Relaxed surfaces of CrNb10AsTe15V (Pm)

Miller indices refer to the conventional cell with roughly a = 10.7 Å, b = 3.7 Å, c = 21.6 Å, beta = 121.0°. A slab's termination, or an adsorbate's site, needn't be the most stable one. Unless it was free, the lattice is the bulk crystal's, which may come from another functional.

A (001) slab (4 As, 4 Cr, 40 Nb, 60 Te and 4 V atoms, net moment 11.8 μB), relaxed in r2SCAN with the first 64 atoms held:
112
Lattice="10.6894 0 0 0 14.7401 0 0 0 32.0475" pbc="T T F"
Te 2.001 0 11.708
As 6.104 0 11.739
Te 2.007 3.685 11.708
Te 2.001 7.37 11.708
As 6.104 7.37 11.739
Te 2.007 11.055 11.708
As 6.095 3.685 11.752
As 6.095 11.055 11.752
Nb 4.091 1.837 12.177
Nb 4.091 5.533 12.177
Nb 4.091 9.207 12.177
Nb 4.091 12.903 12.177
Nb 9.988 0 13.023
Nb 9.989 3.685 13.016
Nb 9.988 7.37 13.023
Nb 9.989 11.055 13.016
Nb 7.509 1.839 13.136
Nb 7.509 5.531 13.136
Nb 7.509 9.21 13.136
Nb 7.509 12.901 13.136
Nb 2.942 0 14.302
Nb 2.942 3.685 14.304
Nb 2.942 7.37 14.302
Nb 2.942 11.055 14.304
Te 0.739 1.844 14.728
Te 0.739 5.526 14.728
Te 0.739 9.214 14.728
Te 0.739 12.896 14.728
Te 4.985 1.841 14.797
Te 4.985 5.529 14.797
Te 4.985 9.211 14.797
Te 4.985 12.899 14.797
Te 8.214 0 15.147
Te 8.215 3.685 15.143
Te 8.214 7.37 15.147
Te 8.215 11.055 15.143
Nb 0.002 0 16.869
Nb 10.688 3.685 16.872
Nb 0.002 7.37 16.869
Nb 10.688 11.055 16.872
Te 2.757 0 17.283
Te 2.752 3.685 17.289
Te 2.757 7.37 17.283
Te 2.752 11.055 17.289
Te 9.231 1.84 18.384
Te 9.231 5.53 18.384
Te 9.231 9.21 18.384
Te 9.231 12.9 18.384
Nb 1.296 1.836 18.786
Nb 1.296 5.534 18.786
Nb 1.296 9.206 18.786
Nb 1.296 12.904 18.786
Te 3.83 1.841 20.418
Te 3.83 5.529 20.418
Te 3.83 9.211 20.418
Te 3.83 12.899 20.418
Te 0.618 3.685 20.942
Te 0.618 11.055 20.942
Te 0.631 0 20.955
Te 7.1 0 20.969
Te 7.11 3.685 20.967
Te 0.631 7.37 20.955
Te 7.1 7.37 20.969
Te 7.11 11.055 20.967
V 5.072 0 7.569
V 5.072 7.37 7.569
V 5.297 3.685 7.771
V 5.297 11.055 7.771
Te 7.606 0 8.162
Te 7.606 7.37 8.162
Te 7.838 3.685 8.251
Te 7.838 11.055 8.251
Te 4.075 1.837 9.181
Te 4.075 5.533 9.181
Te 4.075 9.207 9.181
Te 4.075 12.903 9.181
Cr 6.736 1.864 10.014
Cr 6.736 5.506 10.014
Cr 6.736 9.234 10.014
Cr 6.736 12.876 10.014
Te 9.353 1.835 11.036
Te 9.353 5.535 11.036
Te 9.353 9.205 11.036
Te 9.353 12.905 11.036
Nb 9.147 1.838 21.442
Nb 9.147 5.533 21.442
Nb 9.147 9.208 21.442
Nb 9.147 12.903 21.442
Nb 4.546 0 22.457
Nb 4.546 3.685 22.456
Nb 4.546 7.37 22.457
Nb 4.546 11.055 22.456
Nb 2.116 1.848 22.614
Nb 2.116 5.522 22.614
Nb 2.116 9.218 22.614
Nb 2.116 12.893 22.614
Nb 8.073 0 23.476
Nb 8.073 3.685 23.476
Nb 8.073 7.37 23.476
Nb 8.073 11.055 23.476
Te 10.081 1.843 24.113
Te 10.081 5.527 24.113
Te 10.081 9.213 24.113
Te 10.081 12.897 24.113
Te 6.013 1.843 24.265
Te 6.013 5.527 24.265
Te 6.013 9.213 24.265
Te 6.013 12.897 24.265
Te 2.796 0 24.591
Te 2.799 3.685 24.594
Te 2.796 7.37 24.591
Te 2.799 11.055 24.594

A (001) slab (4 As, 4 Cr, 40 Nb, 60 Te and 4 V atoms, net moment 11.8 μB), relaxed in r2SCAN with the first 56 atoms held:
112
Lattice="10.6894 0 0 0 14.7401 0 0 0 32.0475" pbc="T T F"
V 5.072 0 6.319
V 5.072 7.37 6.319
V 5.297 3.685 6.521
V 5.297 11.055 6.521
Te 7.606 0 6.912
Te 7.606 7.37 6.912
Te 7.838 3.685 7.001
Te 7.838 11.055 7.001
Te 4.075 1.837 7.931
Te 4.075 5.533 7.931
Te 4.075 9.207 7.931
Te 4.075 12.903 7.931
Cr 6.736 1.864 8.764
Cr 6.736 5.506 8.764
Cr 6.736 9.234 8.764
Cr 6.736 12.876 8.764
Te 9.353 1.835 9.786
Te 9.353 5.535 9.786
Te 9.353 9.205 9.786
Te 9.353 12.905 9.786
Te 2.001 0 10.458
As 6.104 0 10.489
Te 2.007 3.685 10.458
As 6.095 3.685 10.502
Te 2.001 7.37 10.458
As 6.104 7.37 10.489
Te 2.007 11.055 10.458
As 6.095 11.055 10.502
Nb 4.091 1.837 10.927
Nb 4.091 5.533 10.927
Nb 4.091 9.207 10.927
Nb 4.091 12.903 10.927
Nb 9.988 0 11.773
Nb 9.989 3.685 11.766
Nb 9.988 7.37 11.773
Nb 9.989 11.055 11.766
Nb 7.509 1.839 11.886
Nb 7.509 5.531 11.886
Nb 7.509 9.21 11.886
Nb 7.509 12.901 11.886
Nb 2.942 0 13.052
Nb 2.942 3.685 13.054
Nb 2.942 7.37 13.052
Nb 2.942 11.055 13.054
Te 0.739 1.844 13.478
Te 4.985 1.841 13.547
Te 0.739 5.526 13.478
Te 4.985 5.529 13.547
Te 0.739 9.214 13.478
Te 4.985 9.211 13.547
Te 0.739 12.896 13.478
Te 4.985 12.899 13.547
Te 8.214 0 13.897
Te 8.215 3.685 13.893
Te 8.214 7.37 13.897
Te 8.215 11.055 13.893
Nb 0.003 0 15.612
Nb 0.003 3.685 15.613
Nb 0.003 7.37 15.612
Nb 0.003 11.055 15.613
Te 2.752 0 16.064
Te 2.752 3.685 16.064
Te 2.752 7.37 16.064
Te 2.752 11.055 16.064
Te 9.206 1.842 17.092
Te 9.206 5.528 17.092
Te 9.206 9.212 17.092
Te 9.206 12.898 17.092
Nb 1.264 1.843 17.546
Nb 1.264 5.527 17.546
Nb 1.264 9.213 17.546
Nb 1.264 12.897 17.546
Te 3.692 1.842 19.297
Te 3.692 5.528 19.297
Te 3.692 9.212 19.297
Te 3.692 12.898 19.297
Te 6.909 0 19.516
Te 6.909 3.685 19.516
Te 6.909 7.37 19.516
Te 6.909 11.055 19.516
Te 0.486 0 19.699
Te 0.486 3.685 19.699
Te 0.486 7.37 19.699
Te 0.486 11.055 19.699
Nb 8.962 1.843 20.087
Nb 8.962 5.528 20.087
Nb 8.962 9.213 20.087
Nb 8.962 12.898 20.087
Nb 4.395 0 21.284
Nb 4.395 3.685 21.283
Nb 4.395 7.37 21.284
Nb 4.395 11.055 21.283
Nb 1.925 1.843 21.423
Nb 1.925 5.527 21.423
Nb 1.925 9.213 21.423
Nb 1.925 12.897 21.423
Nb 7.869 0 22.075
Nb 7.869 3.685 22.074
Nb 7.869 7.37 22.075
Nb 7.869 11.055 22.074
Te 9.855 1.843 22.777
Te 9.855 5.527 22.777
Te 9.855 9.213 22.777
Te 9.855 12.897 22.777
Te 5.877 1.843 23.003
Te 5.877 5.528 23.003
Te 5.877 9.213 23.003
Te 5.877 12.898 23.003
Te 2.614 0 23.399
Te 2.614 3.685 23.399
Te 2.614 7.37 23.399
Te 2.614 11.055 23.399

A (001) slab with H added as an adsorbate (4 As, 4 Cr, 1 H, 40 Nb, 60 Te and 4 V atoms, net moment 11.1 μB), relaxed in r2SCAN with the first 56 atoms held:
113
Lattice="10.6894 0 0 0 14.7401 0 0 0 32.0475" pbc="T T F"
Te 2.796 0 6.207
Te 2.799 3.685 6.203
Te 2.796 7.37 6.207
Te 2.799 11.055 6.203
Te 6.013 1.843 6.533
Te 6.013 5.527 6.533
Te 6.013 9.213 6.533
Te 6.013 12.897 6.533
Te 10.081 1.843 6.685
Te 10.081 5.527 6.685
Te 10.081 9.213 6.685
Te 10.081 12.897 6.685
Nb 8.073 0 7.321
Nb 8.073 3.685 7.322
Nb 8.073 7.37 7.321
Nb 8.073 11.055 7.322
Nb 2.116 1.848 8.184
Nb 2.116 5.522 8.184
Nb 2.116 9.218 8.184
Nb 2.116 12.893 8.184
Nb 4.546 0 8.34
Nb 4.546 3.685 8.342
Nb 4.546 7.37 8.34
Nb 4.546 11.055 8.342
Nb 9.147 1.838 9.355
Nb 9.147 5.533 9.355
Nb 9.147 9.208 9.355
Nb 9.147 12.903 9.355
Te 0.631 0 9.843
Te 7.1 0 9.829
Te 7.11 3.685 9.83
Te 0.631 7.37 9.843
Te 7.1 7.37 9.829
Te 7.11 11.055 9.83
Te 0.618 3.685 9.856
Te 0.618 11.055 9.856
Te 3.83 1.841 10.38
Te 3.83 5.529 10.38
Te 3.83 9.211 10.38
Te 3.83 12.899 10.38
Nb 1.296 1.836 12.011
Nb 1.296 5.534 12.011
Nb 1.296 9.206 12.011
Nb 1.296 12.904 12.011
Te 9.231 1.84 12.413
Te 9.231 5.53 12.413
Te 9.231 9.21 12.413
Te 9.231 12.9 12.413
Te 2.757 0 13.514
Te 2.752 3.685 13.509
Te 2.757 7.37 13.514
Te 2.752 11.055 13.509
Nb 0.002 0 13.928
Nb 10.688 3.685 13.926
Nb 0.002 7.37 13.928
Nb 10.688 11.055 13.926
Te 8.196 0.004 15.638
Te 8.197 11.054 15.642
Te 8.208 3.69 15.657
Te 8.207 7.365 15.653
Te 4.992 12.902 15.943
Te 4.984 1.849 16.015
Te 4.982 5.527 16.015
Te 4.983 9.204 16.022
Te 0.743 12.894 16.05
Te 0.741 1.852 16.066
Te 0.749 5.525 16.075
Te 0.748 9.211 16.068
Nb 2.944 0 16.472
Nb 2.946 3.686 16.521
Nb 2.944 7.367 16.523
Nb 2.952 11.062 16.478
Nb 7.499 1.844 17.656
Nb 7.497 5.529 17.668
Nb 7.5 9.207 17.657
Nb 7.503 12.9 17.652
Nb 9.987 14.726 17.74
Nb 9.984 3.688 17.775
Nb 9.995 7.369 17.757
Nb 9.983 11.068 17.751
Nb 4.078 12.914 18.55
Nb 4.098 1.836 18.635
Nb 4.093 5.531 18.633
Nb 4.103 9.22 18.646
As 6.084 11.068 19.043
Te 1.991 0.02 19.059
Te 2.024 3.68 19.133
As 6.078 3.675 19.082
Te 2.025 7.38 19.133
As 6.089 7.367 19.083
Te 2.009 11.055 19.072
As 6.086 14.737 19.059
Te 9.354 1.826 19.738
Te 9.356 9.214 19.743
Te 9.364 12.896 19.735
Te 9.359 5.542 19.756
Cr 6.72 1.815 20.809
Cr 6.754 5.51 20.792
Cr 6.756 9.259 20.777
Cr 6.724 12.872 20.798
Te 3.938 12.95 21.398
Te 4.1 5.548 21.644
Te 4.195 9.36 21.723
Te 4.092 1.749 21.77
Te 7.866 3.676 22.527
Te 7.622 7.383 22.614
Te 7.762 11.047 22.563
Te 7.769 14.732 22.57
V 5.326 3.691 23.036
V 5.287 14.403 23.048
V 5.232 11.518 23.14
V 5.083 7.405 23.247
H 5.261 13.014 24.203

A (001) slab with N added as an adsorbate (4 As, 4 Cr, 1 N, 40 Nb, 60 Te and 4 V atoms, net moment 12.7 μB), relaxed in r2SCAN with the first 56 atoms held:
113
Lattice="10.6894 0 0 0 14.7401 0 0 0 32.0475" pbc="T T F"
Te 2.796 0 6.207
Te 2.799 3.685 6.203
Te 2.796 7.37 6.207
Te 2.799 11.055 6.203
Te 6.013 1.843 6.533
Te 6.013 5.527 6.533
Te 6.013 9.213 6.533
Te 6.013 12.897 6.533
Te 10.081 1.843 6.685
Te 10.081 5.527 6.685
Te 10.081 9.213 6.685
Te 10.081 12.897 6.685
Nb 8.073 0 7.321
Nb 8.073 3.685 7.322
Nb 8.073 7.37 7.321
Nb 8.073 11.055 7.322
Nb 2.116 1.848 8.184
Nb 2.116 5.522 8.184
Nb 2.116 9.218 8.184
Nb 2.116 12.893 8.184
Nb 4.546 0 8.34
Nb 4.546 3.685 8.342
Nb 4.546 7.37 8.34
Nb 4.546 11.055 8.342
Nb 9.147 1.838 9.355
Nb 9.147 5.533 9.355
Nb 9.147 9.208 9.355
Nb 9.147 12.903 9.355
Te 0.631 0 9.843
Te 7.1 0 9.829
Te 7.11 3.685 9.83
Te 0.631 7.37 9.843
Te 7.1 7.37 9.829
Te 7.11 11.055 9.83
Te 0.618 3.685 9.856
Te 0.618 11.055 9.856
Te 3.83 1.841 10.38
Te 3.83 5.529 10.38
Te 3.83 9.211 10.38
Te 3.83 12.899 10.38
Nb 1.296 1.836 12.011
Nb 1.296 5.534 12.011
Nb 1.296 9.206 12.011
Nb 1.296 12.904 12.011
Te 9.231 1.84 12.413
Te 9.231 5.53 12.413
Te 9.231 9.21 12.413
Te 9.231 12.9 12.413
Te 2.757 0 13.514
Te 2.752 3.685 13.509
Te 2.757 7.37 13.514
Te 2.752 11.055 13.509
Nb 0.002 0 13.928
Nb 10.688 3.685 13.926
Nb 0.002 7.37 13.928
Nb 10.688 11.055 13.926
Te 8.199 0.006 15.633
Te 8.204 11.047 15.636
Te 8.209 3.696 15.657
Te 8.212 7.363 15.658
Te 4.991 12.898 15.92
Te 4.982 1.854 16.006
Te 4.98 5.529 16.022
Te 4.987 9.199 16.002
Te 0.744 1.851 16.069
Te 0.745 5.527 16.086
Te 0.748 9.21 16.067
Te 0.744 12.892 16.053
Nb 2.952 -0.001 16.471
Nb 2.945 3.688 16.528
Nb 2.945 7.371 16.53
Nb 2.957 11.054 16.473
Nb 7.503 1.846 17.648
Nb 7.496 12.896 17.636
Nb 7.492 5.529 17.67
Nb 7.504 9.21 17.652
Nb 9.985 14.73 17.736
Nb 9.978 3.675 17.783
Nb 9.99 7.396 17.771
Nb 9.982 11.053 17.751
Nb 4.095 12.899 18.526
Nb 4.09 1.834 18.628
Nb 4.087 5.527 18.641
Nb 4.096 9.212 18.621
As 6.084 0.005 19.028
As 6.073 11.053 19.019
Te 2.007 0.002 19.065
Te 2.021 3.674 19.143
As 6.073 3.675 19.075
Te 2.023 7.383 19.145
As 6.074 7.373 19.086
Te 2.016 11.043 19.072
Te 9.34 1.815 19.747
Te 9.361 12.9 19.726
Te 9.356 5.541 19.755
Te 9.344 9.226 19.758
Cr 6.699 12.911 20.714
Cr 6.712 1.84 20.797
Cr 6.746 5.5 20.792
Cr 6.692 9.236 20.778
Te 3.916 12.904 21.378
Te 4.112 5.533 21.676
Te 4.109 1.678 21.755
Te 4.112 9.38 21.83
Te 7.859 3.677 22.522
Te 7.594 7.366 22.609
Te 7.673 11.068 22.559
Te 7.624 14.736 22.591
V 5.316 3.62 23.045
V 5.226 11.546 23.123
V 5.182 14.252 23.173
V 5.07 7.404 23.298
N 5.11 12.867 24.257

A (001) slab (4 As, 4 Cr, 40 Nb, 60 Te and 4 V atoms, net moment 11.9 μB), relaxed in r2SCAN with the first 56 atoms held:
112
Lattice="10.6894 0 0 0 14.7401 0 0 0 32.0475" pbc="T T F"
Te 2.796 0 6.207
Te 2.799 3.685 6.203
Te 2.796 7.37 6.207
Te 2.799 11.055 6.203
Te 6.013 1.843 6.533
Te 6.013 5.527 6.533
Te 6.013 9.213 6.533
Te 6.013 12.897 6.533
Te 10.081 1.843 6.685
Te 10.081 5.527 6.685
Te 10.081 9.213 6.685
Te 10.081 12.897 6.685
Nb 8.073 0 7.321
Nb 8.073 3.685 7.322
Nb 8.073 7.37 7.321
Nb 8.073 11.055 7.322
Nb 2.116 1.848 8.184
Nb 2.116 5.522 8.184
Nb 2.116 9.218 8.184
Nb 2.116 12.893 8.184
Nb 4.546 0 8.34
Nb 4.546 3.685 8.342
Nb 4.546 7.37 8.34
Nb 4.546 11.055 8.342
Nb 9.147 1.838 9.355
Nb 9.147 5.533 9.355
Nb 9.147 9.208 9.355
Nb 9.147 12.903 9.355
Te 0.631 0 9.843
Te 7.1 0 9.829
Te 7.11 3.685 9.83
Te 0.631 7.37 9.843
Te 7.1 7.37 9.829
Te 7.11 11.055 9.83
Te 0.618 3.685 9.856
Te 0.618 11.055 9.856
Te 3.83 1.841 10.38
Te 3.83 5.529 10.38
Te 3.83 9.211 10.38
Te 3.83 12.899 10.38
Nb 1.296 1.836 12.011
Nb 1.296 5.534 12.011
Nb 1.296 9.206 12.011
Nb 1.296 12.904 12.011
Te 9.231 1.84 12.413
Te 9.231 5.53 12.413
Te 9.231 9.21 12.413
Te 9.231 12.9 12.413
Te 2.757 0 13.514
Te 2.752 3.685 13.509
Te 2.757 7.37 13.514
Te 2.752 11.055 13.509
Nb 0.002 0 13.928
Nb 10.688 3.685 13.926
Nb 0.002 7.37 13.928
Nb 10.688 11.055 13.926
Te 8.203 0 15.641
Te 8.202 7.37 15.644
Te 8.204 3.685 15.651
Te 8.204 11.056 15.65
Te 4.985 1.84 15.997
Te 4.985 5.529 15.997
Te 4.985 9.21 15.997
Te 4.983 12.9 15.995
Te 0.745 1.847 16.065
Te 0.743 5.523 16.067
Te 0.743 9.217 16.066
Te 0.744 12.893 16.065
Nb 2.943 0 16.499
Nb 2.95 3.686 16.5
Nb 2.944 7.369 16.499
Nb 2.95 11.055 16.5
Nb 9.989 0.002 17.747
Nb 7.501 1.837 17.655
Nb 7.499 5.532 17.657
Nb 9.987 7.37 17.749
Nb 7.5 9.208 17.656
Nb 7.499 12.904 17.655
Nb 9.98 3.68 17.768
Nb 9.981 11.057 17.767
Nb 4.086 1.837 18.614
Nb 4.086 5.533 18.614
Nb 4.085 9.209 18.613
Nb 4.086 12.902 18.612
Te 2.007 0 19.101
As 6.083 0 19.07
Te 2.014 3.685 19.104
As 6.079 3.683 19.058
Te 2.007 7.37 19.1
As 6.084 7.371 19.07
Te 2.013 11.057 19.103
As 6.079 11.058 19.055
Te 9.353 1.83 19.746
Te 9.352 5.537 19.745
Te 9.353 9.203 19.745
Te 9.352 12.911 19.744
Cr 6.735 1.862 20.781
Cr 6.732 5.508 20.78
Cr 6.732 9.235 20.781
Cr 6.737 12.88 20.785
Te 4.077 1.836 21.622
Te 4.075 5.537 21.627
Te 4.07 9.205 21.618
Te 4.072 12.901 21.626
Te 7.847 3.685 22.541
Te 7.852 11.056 22.541
Te 7.609 0.001 22.645
Te 7.622 7.372 22.628
V 5.305 3.685 23.021
V 5.31 11.047 23.017
V 5.073 -0.001 23.234
V 5.089 7.378 23.224
